Relaxed structures: R-3m SrCN2(11-20) on F-43m GaSb(110)

3 cells of SrCN2(11-20) on 4 of GaSb(110), with [4-40-1] along [1-1-1]; the film is strained by +4.1% and −2.1% in the plane and −2.6% along its normal. The learned potential PET-MAD placed the film on the substrate, for up to three pairs of terminations. DFT then relaxed up to 6 Å on each side of the interface, with the rest of the substrate held and the rest of the film rigid, and the same atoms of each slab alone.

The interface (30 C, 44 Ga, 60 N, 44 Sb and 30 Sr atoms), relaxed in r2SCAN+rVV10:
208
Lattice="8.6404 6.1097 0 -8.6404 6.1097 0 0 0 56" pbc="T T F"
Sb -2.166 1.736 7.15
Sb 2.155 1.736 7.15
Sb -2.166 7.846 7.15
Sb 2.155 7.846 7.15
Ga -0.007 0.458 7.929
Ga -4.328 6.568 7.929
Ga -0.007 6.568 7.929
Ga 4.313 6.568 7.929
Ga -2.155 3.026 9.487
Ga 2.165 3.026 9.487
Ga -2.155 9.136 9.487
Ga 2.165 9.136 9.487
Sb -4.317 4.568 9.615
Sb 0.003 4.568 9.615
Sb 4.323 4.568 9.615
Sb 0.003 10.677 9.615
Sb -2.157 1.552 11.722
Sb 2.163 1.552 11.722
Sb -2.157 7.662 11.722
Sb 2.163 7.662 11.722
Ga 0.003 0.015 11.758
Ga -4.317 6.124 11.758
Ga 0.003 6.124 11.758
Ga 4.323 6.124 11.758
Ga -2.16 3.055 13.904
Ga 2.16 3.055 13.904
Sb -4.32 4.582 13.904
Sb 0 4.582 13.904
Sb 4.32 4.582 13.904
Ga -2.16 9.165 13.904
Ga 2.16 9.165 13.904
Sb 0 10.692 13.904
Ga 0 0 16.064
Sb -2.16 1.527 16.064
Sb 2.16 1.527 16.064
Ga -4.32 6.11 16.064
Ga 0 6.11 16.064
Ga 4.32 6.11 16.064
Sb -2.16 7.637 16.064
Sb 2.16 7.637 16.064
Ga -2.16 3.055 18.224
Ga 2.16 3.055 18.224
Sb -4.32 4.582 18.224
Sb 0 4.582 18.224
Sb 4.32 4.582 18.224
Ga -2.16 9.165 18.224
Ga 2.16 9.165 18.224
Sb 0 10.692 18.224
Ga 0 0 20.384
Sb -2.16 1.527 20.384
Sb 2.16 1.527 20.384
Ga -4.32 6.11 20.384
Ga 0 6.11 20.384
Ga 4.32 6.11 20.384
Sb -2.16 7.637 20.384
Sb 2.16 7.637 20.384
Ga -2.16 3.055 22.544
Ga 2.16 3.055 22.544
Sb -4.32 4.582 22.544
Sb 0 4.582 22.544
Sb 4.32 4.582 22.544
Ga -2.16 9.165 22.544
Ga 2.16 9.165 22.544
Sb 0 10.692 22.544
Sb 6.515 7.59 24.637
Sb 2.139 1.525 24.689
Ga -4.331 6.119 24.709
Ga 4.305 6.116 24.696
Sb -2.148 7.604 24.677
Sb 2.16 7.648 24.708
Ga 0.029 6.083 24.758
Ga 0.023 12.163 24.753
Ga -2.074 3.105 26.676
Sb -4.27 4.534 26.828
Sb 4.275 4.479 26.807
Ga -2.163 9.107 26.825
Ga 2.088 2.947 26.91
Ga 2.193 9.141 26.889
Sb -0.011 10.617 26.939
Sb 0.041 4.652 27.023
Ga 4.368 6.479 28.468
Sb -2.053 1.669 28.833
Ga -4.202 6.047 28.977
Sb -6.474 7.469 29.003
Ga 8.566 6.09 29.088
Ga -0.068 6.443 29.113
Sb -2.317 7.871 29.108
Sb 2.267 7.848 29.203
N -3.96 5.17 30.807
N -0.458 11.492 30.987
N -0.087 6.112 31.163
Sr -0.196 8.927 31.389
Sr -3.383 2.753 31.485
C 7.106 5.845 31.468
C 1.022 5.686 31.568
C -4.687 5.839 31.581
Sr 2.69 2.859 31.741
N 2.099 5.295 31.941
N 6.101 6.303 31.947
N -5.361 6.519 32.314
Sr -1.891 5.927 33.182
C -0.422 2.875 33.329
N -1.565 3.339 33.282
Sr -7.61 5.918 33.347
N -1.95 8.544 33.271
N 0.717 2.406 33.382
C -3.084 9.006 33.421
C 2.514 8.958 33.413
N 1.369 9.409 33.37
Sr 4.038 5.912 33.477
N 3.658 8.508 33.452
N 4.425 3.353 33.569
N -3.544 5.489 35.222
C 1.03 5.866 35.25
N -0.125 6.295 35.152
Sr -3.223 2.885 35.339
C -4.703 5.91 35.301
C 6.855 5.909 35.349
Sr -0.347 8.92 35.32
N -0.657 11.527 35.282
Sr 2.51 2.831 35.362
N 2.182 5.442 35.352
N -5.856 6.331 35.379
N 5.729 6.401 35.416
N 0.74 2.335 37.244
C -0.374 2.849 37.242
N -1.49 3.358 37.241
N 4.27 3.358 37.241
Sr -7.576 5.901 37.242
Sr -1.816 5.901 37.242
Sr 3.944 5.901 37.242
N -2.14 8.445 37.244
N 3.621 8.445 37.244
C -3.254 8.958 37.242
C 2.506 8.958 37.242
N 1.39 9.468 37.241
Sr -3.256 2.846 39.167
Sr 2.504 2.846 39.167
N -3.58 5.39 39.169
N 2.18 5.39 39.169
C -4.694 5.904 39.167
C 1.066 5.904 39.167
C 6.827 5.903 39.167
N -5.811 6.413 39.166
N -0.05 6.413 39.166
N 5.71 6.413 39.166
Sr -0.376 8.956 39.167
N -0.7 11.5 39.169
N 0.74 2.335 41.094
C -0.374 2.849 41.092
N -1.49 3.358 41.091
N 4.27 3.358 41.091
Sr -7.576 5.901 41.092
Sr -1.816 5.901 41.092
Sr 3.944 5.901 41.092
N -2.14 8.445 41.094
N 3.621 8.445 41.094
C -3.254 8.958 41.092
C 2.506 8.958 41.092
N 1.39 9.468 41.091
Sr -3.256 2.846 43.017
Sr 2.504 2.846 43.017
N -3.58 5.39 43.019
N 2.18 5.39 43.019
C -4.694 5.904 43.017
C 1.066 5.904 43.017
C 6.827 5.903 43.017
N -5.811 6.413 43.016
N -0.05 6.413 43.016
N 5.71 6.413 43.016
Sr -0.376 8.956 43.017
N -0.7 11.5 43.019
Sr -7.569 5.897 44.921
Sr -1.809 5.897 44.921
Sr 3.951 5.897 44.921
N 0.779 2.398 44.981
C -0.369 2.844 44.978
N -1.517 3.29 44.968
N 4.243 3.29 44.968
N -2.101 8.508 44.981
N 3.659 8.508 44.981
C -3.249 8.954 44.978
C 2.511 8.954 44.978
N 1.363 9.4 44.968
N -3.532 5.458 46.917
N 2.228 5.458 46.917
C -4.68 5.895 46.901
C 1.08 5.895 46.901
C 6.84 5.895 46.901
N -5.828 6.332 46.9
N -0.068 6.332 46.9
N 5.692 6.332 46.9
N -0.652 11.568 46.917
Sr -3.243 2.839 46.998
Sr 2.518 2.839 46.998
Sr -0.362 8.949 46.998
N 0.716 2.215 48.748
C -0.346 2.833 48.746
N -1.409 3.448 48.723
N 4.351 3.448 48.723
Sr -7.55 5.887 48.698
Sr -1.79 5.887 48.698
Sr 3.97 5.887 48.698
N -2.164 8.325 48.748
N 3.596 8.325 48.748
C -3.226 8.943 48.746
C 2.534 8.943 48.746
N 1.471 9.558 48.723

The strained slab of R-3m SrCN2(11-20) alone (30 C, 60 N and 30 Sr atoms), relaxed in r2SCAN+rVV10:
120
Lattice="8.6404 6.1097 0 -8.6404 6.1097 0 0 0 30.24" pbc="T T F"
N -3.596 5.245 6.546
N 2.165 5.245 6.546
N -0.717 11.354 6.546
Sr -3.221 2.809 6.558
Sr 2.539 2.809 6.558
C -4.66 5.864 6.554
C 1.101 5.863 6.554
C 6.861 5.863 6.554
N -5.723 6.483 6.562
N 0.038 6.482 6.563
N 5.798 6.484 6.562
Sr -0.341 8.918 6.558
N 0.802 2.379 8.343
Sr -7.549 5.868 8.283
Sr -1.789 5.868 8.284
Sr 3.972 5.868 8.283
N -2.078 8.489 8.343
N 3.683 8.489 8.343
C -0.349 2.814 8.352
N -1.5 3.249 8.355
N 4.261 3.249 8.355
C -3.229 8.924 8.352
C 2.532 8.924 8.352
N 1.381 9.358 8.355
Sr -3.237 2.818 10.328
Sr 2.523 2.818 10.328
N -3.528 5.425 10.293
N 2.233 5.425 10.293
C -4.676 5.874 10.296
C 1.084 5.874 10.296
C 6.844 5.874 10.296
N -5.825 6.323 10.301
N -0.064 6.323 10.302
N 5.696 6.323 10.301
Sr -0.356 8.928 10.328
N -0.647 11.534 10.293
N 0.755 2.31 12.235
C -0.359 2.823 12.232
N -1.476 3.333 12.232
N 4.285 3.333 12.232
Sr -7.562 5.875 12.232
Sr -1.801 5.875 12.232
Sr 3.959 5.875 12.232
N -2.125 8.419 12.235
N 3.635 8.419 12.235
C -3.239 8.933 12.232
C 2.521 8.933 12.232
N 1.405 9.442 12.232
Sr -3.241 2.821 14.157
Sr 2.519 2.821 14.157
N -3.565 5.364 14.16
N 2.195 5.364 14.16
C -4.679 5.878 14.157
C 1.081 5.878 14.157
C 6.841 5.878 14.157
N -5.796 6.388 14.157
N -0.035 6.388 14.157
N 5.725 6.388 14.157
Sr -0.361 8.93 14.157
N -0.685 11.474 14.16
N 0.755 2.31 16.085
C -0.359 2.823 16.082
N -1.476 3.333 16.082
N 4.285 3.333 16.082
Sr -7.562 5.875 16.082
Sr -1.801 5.875 16.082
Sr 3.959 5.875 16.082
N -2.125 8.419 16.085
N 3.635 8.419 16.085
C -3.239 8.933 16.082
C 2.521 8.933 16.082
N 1.405 9.442 16.082
Sr -3.241 2.821 18.008
Sr 2.519 2.821 18.008
N -3.565 5.364 18.01
N 2.195 5.364 18.01
C -4.679 5.878 18.007
C 1.081 5.878 18.007
C 6.841 5.878 18.007
N -5.796 6.388 18.007
N -0.035 6.388 18.007
N 5.725 6.388 18.007
Sr -0.361 8.93 18.008
N -0.685 11.474 18.01
Sr -7.555 5.872 19.912
Sr -1.794 5.872 19.912
Sr 3.966 5.872 19.912
N 0.794 2.373 19.972
C -0.354 2.819 19.969
N -1.502 3.264 19.958
N 4.258 3.264 19.958
N -2.086 8.483 19.972
N 3.674 8.483 19.972
C -3.234 8.928 19.969
C 2.526 8.928 19.969
N 1.378 9.374 19.958
N -3.518 5.433 21.908
N 2.243 5.433 21.908
C -4.665 5.87 21.892
C 1.095 5.87 21.892
C 6.855 5.87 21.892
N -5.814 6.307 21.89
N -0.053 6.307 21.89
N 5.707 6.307 21.89
N -0.637 11.543 21.908
Sr -3.228 2.814 21.988
Sr 2.532 2.814 21.988
Sr -0.348 8.924 21.988
N 0.731 2.19 23.739
C -0.332 2.808 23.737
N -1.395 3.423 23.714
N 4.366 3.423 23.714
Sr -7.535 5.861 23.688
Sr -1.775 5.861 23.688
Sr 3.985 5.861 23.688
N -2.15 8.299 23.739
N 3.611 8.299 23.739
C -3.212 8.917 23.737
C 2.549 8.917 23.737
N 1.485 9.533 23.714
